Relaxed structures from a DFT study of an O vacancy holding one H in amorphous Ga-Zn oxide (Ga:Zn = 5:1)

They can include metastable forms and reference structures, such as a clean host or a free molecule. Learned potentials proposed many of the starting structures, and made any amorphous part.

A periodic cell (Ga60HO101Zn12, net moment 1 μB), relaxed in HSE06:
174
Lattice="12.7802 0 0 0 12.7802 0 0 0 12.7802" pbc="T T T"
O 9.875 12.56 0.024
O 3.099 11.637 0.095
Ga 9.363 10.706 0.194
O 3.209 1.557 0.347
O 0.731 2.489 0.296
Zn 8.254 7.422 0.525
Ga 5.053 8.571 0.545
O 10.683 4.233 0.576
O 0.929 9.689 0.552
O 5.942 0.089 0.703
Ga 11.782 2.711 0.786
O 7.117 4.275 0.76
O 2.873 4.678 0.912
Ga 4.158 0.154 0.97
O 9.407 9.028 0.989
O 8.516 1.661 1.179
Ga 5.857 5.61 1.288
H 12.055 7.73 1.287
O 4.587 7.051 1.438
Ga 1.888 10.932 1.389
Zn 2.296 2.975 1.476
O 1.885 7.244 1.66
O 8.284 11.643 1.732
O 11.251 1.3 1.845
Ga 10.695 8.07 1.895
Ga 9.688 0.251 1.968
Ga 7.677 3.089 1.979
O 5.535 9.601 2.038
O 7.225 6.687 2.15
Ga 3.233 5.89 2.216
O 1.242 12.448 2.175
Ga 6.903 0.203 2.278
Ga 10.562 4.783 2.375
O 9.839 6.446 2.432
O 10.961 11.609 2.456
O 12.012 3.722 2.599
Ga 12.347 0.051 2.678
O 3.905 12.341 2.669
O 6.425 1.98 2.828
O 4.966 4.981 2.767
O 2.703 9.949 2.796
O 8.848 4.086 3.111
Ga 1.858 8.318 3.147
Ga 4.484 10.656 3.103
Zn 6.095 8.019 3.161
Zn 7.77 10.447 3.176
O 2.351 2.289 3.254
Ga 8.278 6.06 3.585
O 10.633 8.821 3.614
Zn 2.394 0.403 3.669
O 8.909 0.755 3.7
O 6.42 11.843 3.657
O 2.584 5.298 3.881
O 7.66 8.811 4.038
Ga 10.919 10.61 3.997
O 12.557 1.052 4.222
Ga 12.287 2.852 4.179
O 0.464 8.755 4.256
Ga 5.608 2.148 4.502
O 4.858 7.364 4.484
Zn 8.974 2.584 4.589
Ga 5.102 5.34 4.607
O 11.729 6.049 4.588
Ga 2.617 3.387 4.688
Ga 11.723 7.817 4.777
O 12.348 11.323 4.795
O 4.534 3.536 4.916
O 6.955 5.339 4.877
O 4.779 10.315 4.915
O 9.301 10.805 4.85
O 4.663 0.686 5.093
O 0.767 3.789 5.145
O 10.71 3.16 5.176
Ga 2.608 6.653 5.165
O 8.959 6.818 5.215
Ga 8.848 12.574 5.284
Ga 8.907 8.766 5.407
Zn 1.167 10.286 5.388
O 1.867 12.289 5.441
O 7.204 2.292 5.479
Ga 5.631 11.925 5.475
Ga 4.487 8.69 5.732
Ga 12.739 0.07 5.869
Ga 12.675 5.223 5.884
O 2.676 8.443 5.951
O 2.636 2.17 6.213
O 3.916 5.7 6.163
O 10.727 8.516 6.223
O 1.177 6.443 6.336
O 7.309 12.127 6.277
Ga 7.989 5.811 6.394
Ga 3.217 0.394 6.469
O 9.85 0.708 6.471
O 12.636 1.747 6.807
Ga 11.11 2.814 6.926
O 8.028 9.306 6.995
Ga 7.095 2.994 7.135
O 4.537 11.996 7.122
O 0.658 9.676 7.188
O 8.471 4.263 7.251
O 11.821 4.535 7.392
Ga 1.336 7.992 7.387
O 5.059 8.514 7.43
O 11.929 12.083 7.441
Ga 3.847 4.604 7.61
Ga 1.418 2.199 7.686
O 5.627 3.982 7.726
Ga 7.843 11.053 7.653
O 7.127 6.695 7.776
Ga 10.963 8.078 8.008
O 2.144 0.482 8.076
Ga 10.414 0.194 8.184
O 2.32 3.818 8.224
Ga 6.805 8.555 8.238
O 12.607 7.298 8.44
Ga 12.464 10.637 8.397
O 10.352 2.242 8.498
O 7.58 2.148 8.66
Ga 6.195 5.445 8.799
O 10.129 6.62 8.767
O 6.462 10.579 8.761
O 9.179 11.617 8.753
Ga 4.218 7.692 8.899
O 2.407 7.814 8.912
Ga 4.971 11.668 8.876
Ga 11.648 5.509 8.982
O 4.405 5.843 8.973
O 10.986 9.627 8.969
Zn 8.882 3.611 9.211
O 0.396 2.574 9.467
Ga 1.991 12.286 9.618
O 5.742 8.139 9.826
O 8.274 8.731 9.772
O 3.427 11.031 9.771
O 5.217 0.386 9.878
O 11.203 0.372 9.924
Ga 1.533 3.926 9.933
O 0.636 11.081 9.891
Ga 6.628 1.504 10.043
O 0.444 5.39 10.035
Ga 11.451 2.292 10.05
O 7.402 5.117 10.094
Zn 8.716 6.813 10.102
Ga 9.55 10.25 10.068
O 10.68 4.272 10.159
Ga 1.233 7.061 10.188
O 2.32 0.845 10.796
O 5.713 2.748 11.04
O 2.957 3.746 10.994
Ga 6.812 9.247 10.992
O 7.853 0.658 11.118
Zn 3.903 1.996 11.133
O 0.519 8.224 11.353
O 8.536 3.315 11.473
O 2.506 6.629 11.55
Ga 3.795 10.58 11.519
O 5.604 10.589 11.537
O 8.213 10.563 11.512
O 10.826 10.599 11.512
Zn 0.018 10.093 11.592
Ga 11.336 12.52 11.636
Ga 6.711 4.159 11.659
Ga 9.818 4.661 11.815
O 10.927 1.991 11.873
O 9.167 6.352 11.93
Zn 6.807 12.046 11.919
Ga 3.482 5.166 12.027
Ga 9.036 1.586 12.149
O 5.313 5.336 12.222
Ga 1.466 0.925 12.411
O 3.522 8.978 12.37
O 0.191 12.395 12.39
O 6.657 8.202 12.508
Ga 1.831 8.063 12.733

A periodic cell (Ga60HO101Zn12, charge -1), relaxed in r2SCAN:
174
Lattice="12.7802 0 0 0 12.7802 0 0 0 12.7802" pbc="T T T"
Ga 9.397 10.649 0.139
O 9.857 12.465 0.085
O 3.079 11.639 0.189
O 0.734 2.436 0.392
O 3.232 1.647 0.481
O 5.936 0 0.591
O 10.847 4.285 0.629
Zn 8.348 7.365 0.628
Ga 5.16 8.669 0.569
O 6.963 4.168 0.829
O 2.762 4.797 0.832
Ga 11.767 2.699 0.876
O 0.821 9.825 0.866
Ga 4.182 0.191 0.965
O 9.383 9.072 1.059
O 8.572 1.659 1.198
O 4.516 7.066 1.162
Ga 5.816 5.627 1.269
O 1.817 7.425 1.449
Zn 2.273 3.1 1.523
H 12.689 5.993 1.671
Ga 1.976 10.976 1.653
O 11.304 1.184 1.802
O 8.269 11.7 1.919
Ga 9.693 0.218 2.024
Ga 7.653 3.014 2.045
Ga 0.286 8.363 1.974
Ga 3.153 6.106 2.079
Ga 10.67 8.272 2.104
O 1.295 12.654 2.107
Ga 6.8 0.062 2.214
O 7.202 6.655 2.175
O 5.444 9.584 2.155
Ga 11.446 5.357 2.326
O 9.89 6.529 2.291
O 10.972 11.553 2.55
O 11.892 3.535 2.747
O 4.763 5.122 2.692
O 3.975 12.464 2.69
O 6.403 1.816 2.781
Ga 12.372 12.769 2.753
O 8.751 4.035 3.108
O 2.635 10.237 3.222
Zn 6.258 8.084 3.253
Ga 4.491 10.728 3.257
O 2.051 2.522 3.44
Ga 8.389 5.845 3.433
Zn 7.944 10.669 3.574
Zn 2.505 0.551 3.695
O 9.217 1.037 3.715
O 2.324 5.723 3.656
O 6.338 11.833 3.737
Zn 10.071 2.785 3.804
O 0.573 8.37 3.926
O 10.552 8.912 3.974
Ga 0.176 2.812 4.086
O 7.778 8.895 4.096
Ga 10.873 10.769 4.23
O 12.485 1.044 4.291
O 11.629 5.973 4.283
Ga 5.671 2.001 4.479
Ga 5.024 5.351 4.53
O 4.965 7.316 4.47
O 4.61 3.429 4.588
Ga 1.795 7.056 4.672
O 12.561 11.265 4.689
O 6.86 5.212 4.818
Ga 11.819 7.71 4.9
Zn 1.449 10.192 4.926
Ga 2.78 3.636 4.975
O 9.308 11.277 4.998
O 4.585 0.642 5.117
O 8.971 6.603 5.107
O 4.797 10.272 5.063
O 11.118 3.419 5.263
O 0.938 3.981 5.285
Ga 8.682 0.355 5.358
Ga 9.021 8.477 5.389
O 7.203 1.909 5.532
O 1.946 12.514 5.46
Ga 5.605 11.912 5.606
Ga 4.438 8.556 5.689
Ga 12.258 5.018 5.766
O 2.591 8.355 5.76
Ga 0.084 0.045 5.885
O 3.562 5.233 5.927
O 0.516 6.785 6.049
Ga 7.907 5.652 6.272
O 10.741 8.228 6.349
O 7.298 12.182 6.345
O 2.856 2.377 6.459
Ga 3.264 0.52 6.569
O 9.904 0.997 6.57
O 12.727 1.739 6.867
Ga 11.052 2.637 6.912
O 8.122 9.175 6.934
O 0.728 9.776 6.96
Ga 7.145 2.845 7.07
O 8.457 4.17 7.213
O 4.552 12.078 7.232
Ga 1.309 8.073 7.29
O 11.865 12.062 7.332
O 5.035 8.39 7.386
O 11.776 4.506 7.491
Ga 7.955 10.944 7.501
O 5.639 3.852 7.626
Ga 3.815 4.438 7.558
O 7.159 6.609 7.697
Ga 1.419 2.296 7.81
Ga 11.017 8.017 8.146
Ga 10.421 0.193 8.223
O 2.199 0.589 8.179
Ga 6.82 8.478 8.166
O 2.215 3.948 8.338
Ga 12.536 10.638 8.268
O 10.379 2.259 8.614
O 12.749 7.472 8.55
O 6.528 10.448 8.624
O 7.606 2.1 8.667
Ga 6.238 5.313 8.694
O 9.188 11.596 8.695
O 4.449 5.745 8.836
O 2.454 7.798 8.757
Ga 4.248 7.586 8.895
O 11.034 9.665 8.912
Ga 5.069 11.557 8.901
O 10.229 6.589 8.961
Ga 11.611 5.353 9.11
Zn 8.889 3.584 9.217
O 0.419 2.59 9.619
O 8.329 8.659 9.747
Ga 2.031 12.317 9.664
O 5.795 8.051 9.796
O 3.47 11.038 9.793
O 0.689 11.079 9.787
O 11.261 0.317 9.925
O 7.426 5.02 10.033
Ga 9.589 10.232 10.027
O 5.466 0.118 10.069
Ga 6.676 1.467 10.056
Ga 11.466 2.262 10.131
Ga 1.492 4.014 10.056
Zn 8.67 6.733 10.138
Ga 1.181 7.194 10.051
O 0.388 5.479 10.164
O 10.674 4.197 10.283
O 2.405 0.761 10.973
O 5.702 2.688 11.036
O 2.964 3.745 11.035
Ga 6.875 9.15 10.981
O 7.96 0.653 11.101
Zn 3.877 2.04 11.289
O 2.659 6.655 11.286
O 0.763 8.437 11.351
O 8.239 10.538 11.448
O 10.855 10.558 11.495
O 8.537 3.331 11.579
Zn 0.119 10.26 11.644
O 5.645 10.475 11.575
Ga 3.837 10.673 11.552
Ga 6.729 4.103 11.687
Zn 6.786 12.034 11.727
Ga 11.296 12.532 11.674
O 10.934 1.889 11.93
Ga 9.857 4.649 11.952
Ga 3.544 5.197 11.984
O 9.117 6.306 11.965
O 5.366 5.334 12.142
Ga 9.036 1.597 12.202
O 0.204 12.289 12.31
O 3.599 9.07 12.384
Ga 2.127 7.983 12.524
Ga 1.473 0.83 12.595
O 6.76 8.199 12.561

A periodic cell (Ga60HO101Zn12, charge -1), relaxed in HSE06:
174
Lattice="12.7802 0 0 0 12.7802 0 0 0 12.7802" pbc="T T T"
Ga 9.44 10.625 0.097
O 9.866 12.441 0.098
O 3.08 11.625 0.187
O 0.726 2.43 0.391
O 3.22 1.632 0.474
O 10.867 4.293 0.62
Zn 8.34 7.377 0.62
Ga 5.154 8.646 0.58
O 5.918 12.771 0.604
O 6.935 4.143 0.841
O 2.764 4.792 0.841
Ga 11.765 2.704 0.88
O 0.821 9.825 0.863
Ga 4.165 0.179 0.968
O 9.402 9.073 1.046
O 4.505 7.045 1.148
O 8.588 1.671 1.198
Ga 5.807 5.61 1.278
O 1.808 7.423 1.433
Zn 2.267 3.091 1.521
H 12.695 6.006 1.678
Ga 1.968 10.976 1.651
O 11.29 1.195 1.801
Ga 9.679 0.221 2.03
Ga 7.647 3 2.05
Ga 0.288 8.366 1.97
O 8.255 11.73 1.953
Ga 3.143 6.106 2.08
Ga 10.665 8.266 2.113
O 1.278 12.64 2.112
Ga 6.772 0.045 2.23
O 7.198 6.646 2.167
O 5.417 9.559 2.163
Ga 11.451 5.362 2.333
O 9.893 6.524 2.3
O 10.97 11.569 2.566
Ga 12.358 0.007 2.746
O 11.895 3.541 2.747
O 4.753 5.132 2.7
O 3.958 12.457 2.689
O 6.416 1.797 2.801
O 8.737 4.033 3.106
O 2.626 10.241 3.218
Zn 6.262 8.078 3.267
Ga 4.483 10.722 3.26
O 2.045 2.518 3.442
Ga 8.384 5.839 3.425
Zn 7.94 10.682 3.594
Zn 2.48 0.543 3.689
O 9.223 1.048 3.728
O 2.335 5.765 3.664
O 6.298 11.803 3.733
Zn 10.069 2.799 3.808
O 0.561 8.38 3.926
O 10.549 8.916 3.979
Ga 0.174 2.818 4.088
O 7.785 8.898 4.093
Ga 10.869 10.773 4.232
O 12.5 1.045 4.288
O 11.634 5.976 4.289
Ga 5.67 1.991 4.493
Ga 5.012 5.344 4.532
O 4.976 7.31 4.491
O 4.604 3.414 4.568
Ga 1.78 7.084 4.668
O 12.542 11.265 4.718
O 6.846 5.208 4.819
Ga 11.816 7.712 4.898
Zn 1.447 10.221 4.934
Ga 2.785 3.602 4.99
O 9.31 11.288 5.002
O 4.59 0.631 5.126
O 8.95 6.599 5.098
O 4.778 10.266 5.068
O 11.135 3.415 5.264
O 0.946 3.987 5.274
Ga 8.691 0.362 5.363
Ga 9.017 8.468 5.386
O 1.94 12.492 5.46
O 7.192 1.908 5.554
Ga 5.595 11.9 5.609
Ga 4.434 8.553 5.692
Ga 12.274 5.023 5.765
O 2.592 8.352 5.768
Ga 0.08 0.043 5.884
O 3.571 5.197 5.929
O 0.513 6.798 6.048
Ga 7.889 5.654 6.265
O 10.734 8.21 6.347
O 7.296 12.171 6.324
O 2.84 2.339 6.446
Ga 3.258 0.494 6.565
O 9.906 1 6.579
O 12.737 1.737 6.864
Ga 11.072 2.637 6.912
O 8.12 9.175 6.925
O 0.736 9.781 6.97
Ga 7.143 2.85 7.082
O 8.44 4.183 7.215
O 4.55 12.067 7.235
Ga 1.317 8.081 7.291
O 11.875 12.073 7.347
O 5.041 8.388 7.382
O 11.782 4.514 7.485
Ga 7.955 10.943 7.484
O 5.642 3.855 7.643
Ga 3.83 4.452 7.571
O 7.157 6.612 7.694
Ga 1.431 2.275 7.81
Ga 11.034 8.015 8.139
Ga 10.424 0.192 8.221
O 2.199 0.572 8.176
Ga 6.823 8.483 8.161
O 2.251 3.909 8.344
Ga 12.538 10.64 8.268
O 10.39 2.272 8.607
O 12.764 7.49 8.55
O 6.529 10.451 8.602
O 7.608 2.116 8.678
Ga 6.25 5.319 8.697
O 9.19 11.591 8.676
O 4.463 5.756 8.831
O 2.464 7.795 8.756
Ga 4.256 7.593 8.886
O 11.033 9.665 8.895
Ga 5.076 11.557 8.904
O 10.253 6.594 8.968
Ga 11.616 5.346 9.108
Zn 8.893 3.595 9.208
O 0.417 2.595 9.614
O 8.327 8.664 9.742
Ga 2.04 12.311 9.664
O 5.797 8.064 9.788
O 3.479 11.046 9.803
O 0.694 11.083 9.781
O 11.241 0.327 9.928
O 5.481 0.127 10.047
Ga 1.5 4.01 10.044
O 7.427 5.026 10.038
Ga 1.189 7.197 10.048
Ga 9.585 10.23 10.003
Ga 6.684 1.472 10.063
Ga 11.465 2.264 10.126
O 0.405 5.479 10.134
Zn 8.688 6.741 10.14
O 10.678 4.199 10.285
O 2.406 0.762 10.964
O 5.708 2.688 11.038
O 2.955 3.756 11.044
Ga 6.874 9.159 10.975
O 7.96 0.669 11.12
Zn 3.874 2.055 11.293
O 2.656 6.651 11.29
O 0.777 8.438 11.344
O 8.25 10.535 11.439
O 5.654 10.495 11.534
O 10.859 10.561 11.467
O 8.539 3.352 11.597
Zn 0.12 10.261 11.632
Ga 3.852 10.668 11.556
Ga 6.726 4.101 11.694
Zn 6.799 12.039 11.743
Ga 11.289 12.545 11.675
O 10.927 1.888 11.925
Ga 9.866 4.659 11.954
Ga 3.54 5.201 11.996
O 9.129 6.313 11.967
Ga 9.036 1.621 12.207
O 5.363 5.324 12.151
O 0.199 12.302 12.297
O 3.614 9.064 12.377
Ga 2.134 7.984 12.518
Ga 1.466 0.841 12.571
O 6.753 8.218 12.558

A periodic cell (Ga60O102Zn12), relaxed in r2SCAN:
174
Lattice="12.7802 0 0 0 12.7802 0 0 0 12.7802" pbc="T T T"
O 9.904 12.559 0.07
Ga 9.309 10.731 0.229
O 3.052 11.561 0.19
O 0.76 2.391 0.317
O 3.258 1.545 0.401
Zn 8.237 7.315 0.544
O 10.972 4.46 0.574
Ga 5.125 8.633 0.565
O 5.952 12.77 0.642
Ga 11.84 2.822 0.844
O 7.026 4.233 0.776
O 2.842 4.714 0.818
Ga 4.185 0.114 0.991
O 9.394 9.018 0.969
O 0.635 9.718 1.002
O 8.464 1.616 1.21
Ga 5.823 5.614 1.249
O 4.558 7.031 1.217
O 1.987 7.31 1.428
Zn 2.301 3.014 1.468
Ga 1.852 10.937 1.575
O 11.975 7.198 1.748
O 8.328 11.637 1.796
O 11.26 1.4 1.895
Ga 9.707 0.301 2.026
Ga 7.582 3.043 2.001
O 1.292 12.642 2.034
Ga 3.216 5.985 2.109
Ga 10.374 8.062 2.131
O 5.454 9.59 2.124
Ga 6.875 0.151 2.233
O 7.157 6.671 2.171
Ga 0.651 8.268 2.183
Ga 11.374 5.443 2.349
O 9.694 6.348 2.398
O 12.285 3.829 2.549
O 10.997 11.663 2.495
Ga 12.385 0.113 2.658
O 4.849 5.041 2.724
O 4.011 12.389 2.724
O 6.296 1.904 2.761
O 2.558 10.149 3.109
O 8.548 3.996 3.219
Zn 6.22 8.076 3.227
Ga 4.367 10.626 3.185
O 2.309 2.361 3.282
Zn 7.91 10.573 3.387
Ga 8.236 5.832 3.536
Zn 2.478 0.467 3.656
O 8.994 0.851 3.737
O 2.362 5.616 3.689
O 6.536 11.914 3.748
O 10.664 8.855 3.783
O 0.593 8.459 4.004
O 7.822 8.836 4.018
Ga 12.38 2.866 4.105
Ga 10.979 10.691 4.07
O 12.575 1.054 4.238
O 11.676 5.955 4.331
O 4.872 7.381 4.43
Ga 5.607 2.16 4.465
Zn 9.028 2.689 4.551
Ga 5.002 5.409 4.56
O 12.571 11.262 4.672
Ga 2.628 3.364 4.781
O 4.512 3.57 4.84
Ga 11.899 7.72 4.831
O 6.824 5.358 4.921
Zn 1.427 10.133 4.909
O 9.397 10.962 4.941
O 4.835 10.32 4.971
O 4.668 0.722 5.131
O 10.82 3.233 5.131
Ga 2.319 6.691 5.106
O 0.817 3.844 5.161
O 8.967 6.676 5.171
Ga 8.862 12.725 5.327
O 7.202 2.239 5.447
Ga 9.026 8.578 5.4
O 1.97 12.412 5.415
Ga 5.677 11.967 5.499
Ga 4.484 8.653 5.702
Ga 0.102 0.016 5.842
Ga 12.466 5.136 5.809
O 2.644 8.397 5.814
O 3.599 5.62 6.054
O 0.711 6.709 6.109
O 2.725 2.269 6.34
O 10.813 8.317 6.254
O 7.36 12.169 6.333
Ga 7.937 5.757 6.369
Ga 3.269 0.456 6.516
O 9.873 0.892 6.522
O 12.685 1.722 6.804
Ga 11.049 2.635 6.865
O 8.116 9.223 6.959
O 0.71 9.803 6.951
Ga 7.07 2.959 7.092
O 8.468 4.209 7.207
O 4.595 12.047 7.165
Ga 1.33 8.143 7.31
O 11.878 12.075 7.333
O 11.745 4.488 7.378
O 5.073 8.45 7.392
O 5.586 3.974 7.642
Ga 3.789 4.591 7.562
Ga 7.926 10.981 7.596
Ga 1.401 2.243 7.747
O 7.171 6.656 7.802
O 2.18 0.533 8.123
Ga 11.012 8.052 8.074
Ga 10.434 0.198 8.218
O 2.215 3.935 8.232
Ga 6.834 8.52 8.21
Ga 12.506 10.637 8.264
O 12.736 7.502 8.515
O 7.561 2.142 8.638
O 10.376 2.235 8.556
O 6.519 10.494 8.702
O 9.197 11.621 8.744
Ga 6.191 5.385 8.778
O 10.21 6.596 8.84
O 2.446 7.858 8.787
O 4.408 5.821 8.908
Ga 4.241 7.672 8.902
O 11.002 9.664 8.908
Ga 5.035 11.6 8.881
Ga 11.584 5.349 9.022
Zn 8.883 3.588 9.191
O 0.4 2.6 9.52
Ga 1.999 12.268 9.618
O 5.78 8.101 9.818
O 8.323 8.697 9.771
O 0.653 11.04 9.793
O 3.455 11.008 9.757
O 11.264 0.347 9.942
O 5.383 0.198 10.028
Ga 6.664 1.485 10.045
Ga 1.505 3.995 9.971
O 7.434 5.017 10.037
O 0.378 5.454 10.048
Ga 1.155 7.176 10.023
Ga 11.461 2.276 10.112
Zn 8.695 6.759 10.091
Ga 9.585 10.241 10.071
O 10.644 4.214 10.207
O 2.364 0.717 10.909
O 5.705 2.702 11.036
O 2.963 3.677 10.958
Ga 6.855 9.219 10.987
O 7.94 0.673 11.096
Zn 3.889 1.952 11.224
O 2.618 6.544 11.248
O 0.785 8.396 11.366
Ga 3.804 10.631 11.523
O 8.222 10.581 11.489
O 10.834 10.569 11.521
O 8.57 3.333 11.6
Zn 0.055 10.169 11.645
O 5.614 10.53 11.568
Ga 6.745 4.108 11.662
Ga 11.329 12.489 11.656
Zn 6.766 12.073 11.763
O 10.951 1.994 11.933
Ga 9.879 4.666 11.922
Ga 3.553 5.103 11.938
O 9.12 6.32 11.921
O 5.361 5.331 12.114
Ga 9.062 1.585 12.203
O 3.589 9.003 12.337
O 0.214 12.21 12.339
Ga 2.158 7.853 12.484
O 6.72 8.225 12.536
Ga 1.492 0.778 12.552

A periodic cell (Ga60HO101Zn12, charge +1), relaxed in r2SCAN:
174
Lattice="12.7802 0 0 0 12.7802 0 0 0 12.7802" pbc="T T T"
O 9.884 12.455 0.084
Ga 9.314 10.657 0.181
O 3.091 11.688 0.211
O 0.722 2.331 0.321
O 3.25 1.646 0.486
Ga 5.122 8.721 0.54
Zn 8.312 7.36 0.588
O 6.001 0.042 0.66
O 10.7 4.22 0.693
O 7.069 4.295 0.801
O 2.713 4.778 0.794
Ga 11.797 2.696 0.868
H 0.093 10.52 0.901
Ga 4.25 0.241 0.989
O 9.421 9.026 1.026
O 4.445 7.103 1.131
O 8.573 1.639 1.214
Ga 5.791 5.692 1.208
O 0.789 9.941 1.257
O 1.743 7.357 1.392
Zn 2.191 3.078 1.481
Ga 2.201 11.075 1.818
O 11.32 1.218 1.858
O 8.318 11.659 1.854
Ga 9.756 0.211 2.023
Ga 7.763 3.112 1.967
Ga 3.113 6.071 2.049
Ga 10.683 8.133 2.034
O 1.303 12.702 2.023
Ga 0.296 8.223 2.093
O 5.486 9.607 2.134
Ga 6.951 0.194 2.241
O 7.141 6.708 2.17
O 9.783 6.483 2.287
O 11.028 11.532 2.509
O 12.168 3.693 2.583
Ga 10.777 4.913 2.6
O 4.767 5.137 2.633
O 3.868 12.395 2.672
O 6.475 1.972 2.765
Ga 12.411 12.766 2.757
O 8.928 4.116 3.133
Zn 6.198 8.112 3.238
O 2.758 10.136 3.283
Ga 4.6 10.746 3.294
O 2.039 2.532 3.402
Zn 7.907 10.574 3.395
Ga 8.253 5.976 3.51
O 2.261 5.57 3.597
Zn 2.512 0.652 3.698
O 9.023 0.843 3.731
O 6.358 11.867 3.676
O 0.574 8.275 3.949
O 10.605 8.808 3.869
Ga 12.699 2.81 4.094
O 7.758 8.875 4.082
Ga 11.041 10.62 4.127
O 12.471 1.011 4.292
O 11.504 5.861 4.286
Ga 5.722 2.188 4.447
Ga 5.053 5.398 4.45
O 4.925 7.326 4.478
Zn 9.166 2.68 4.575
O 4.583 3.566 4.643
O 12.7 11.247 4.58
Ga 2.681 3.681 4.806
O 6.892 5.258 4.79
Zn 1.419 9.921 4.814
Ga 11.846 7.616 4.854
Ga 2.108 6.622 5.029
O 9.45 10.97 4.97
O 4.71 0.786 5.106
O 4.885 10.312 5.104
O 10.95 3.275 5.173
O 8.938 6.688 5.15
O 0.824 3.905 5.279
Ga 8.93 12.728 5.333
O 7.312 2.259 5.425
Ga 9.043 8.595 5.388
O 2.023 12.723 5.473
Ga 5.663 12.003 5.579
Ga 4.44 8.606 5.705
Ga 12.227 5.014 5.788
O 2.609 8.247 5.802
Ga 0.163 0.049 5.851
O 3.368 5.358 5.891
O 0.518 6.67 6.065
Ga 7.916 5.714 6.322
O 10.781 8.249 6.293
O 7.388 12.165 6.284
O 9.876 0.94 6.532
O 2.939 2.579 6.492
Ga 3.352 0.693 6.568
O 0.681 9.716 6.829
O 12.736 1.738 6.859
Ga 11.07 2.612 6.906
O 8.105 9.194 6.959
Ga 7.099 2.919 7.096
O 8.464 4.2 7.214
O 11.835 12.065 7.214
O 4.639 12.231 7.221
Ga 1.275 8.058 7.291
O 5.016 8.414 7.398
Ga 3.7 4.379 7.466
O 11.679 4.463 7.464
O 5.572 3.914 7.551
Ga 7.902 10.949 7.557
O 7.108 6.615 7.726
Ga 1.393 2.365 7.803
Ga 10.979 8.011 8.102
Ga 12.482 10.612 8.089
Ga 10.422 0.182 8.218
O 2.285 0.719 8.184
Ga 6.788 8.481 8.178
O 2.074 4.061 8.306
O 12.713 7.482 8.537
O 10.351 2.2 8.589
O 7.526 2.115 8.664
Ga 6.134 5.33 8.701
O 6.481 10.468 8.651
O 9.178 11.599 8.702
O 4.35 5.748 8.772
O 2.404 7.853 8.779
O 10.184 6.58 8.91
Ga 4.198 7.591 8.884
O 11.025 9.665 8.874
Ga 5.038 11.603 8.89
Ga 11.544 5.329 9.101
Zn 8.854 3.56 9.22
O 0.377 2.605 9.598
O 0.696 11.099 9.559
Ga 2.028 12.364 9.6
O 8.292 8.663 9.747
O 5.747 8.054 9.802
O 3.45 11.059 9.777
O 11.294 0.286 9.912
O 7.356 5.006 10.016
Ga 1.127 7.194 10.04
Ga 9.546 10.217 10.018
O 5.462 0.08 10.141
Ga 6.648 1.459 10.091
Ga 11.446 2.229 10.123
Ga 1.43 4.037 10.053
Zn 8.628 6.717 10.106
O 0.302 5.494 10.178
O 10.617 4.166 10.272
O 2.346 0.703 11.002
O 2.931 3.73 10.974
Ga 6.834 9.139 10.991
O 7.946 0.626 11.104
O 5.661 2.67 11.066
O 2.625 6.625 11.242
Zn 12.774 10.21 11.155
Zn 3.807 2.022 11.31
O 0.748 8.464 11.372
O 10.813 10.536 11.435
O 8.19 10.529 11.47
Ga 3.791 10.705 11.548
O 8.501 3.29 11.561
Ga 6.7 4.096 11.665
O 5.59 10.426 11.697
Ga 11.299 12.487 11.661
Zn 6.74 12.018 11.755
O 10.929 1.871 11.925
Ga 9.797 4.625 11.946
O 9.103 6.298 11.934
Ga 3.507 5.154 11.953
O 5.323 5.305 12.142
Ga 9.039 1.56 12.193
O 0.189 12.08 12.298
O 3.493 9.13 12.439
Ga 2.14 7.915 12.488
O 6.711 8.151 12.55
Ga 1.472 0.668 12.665
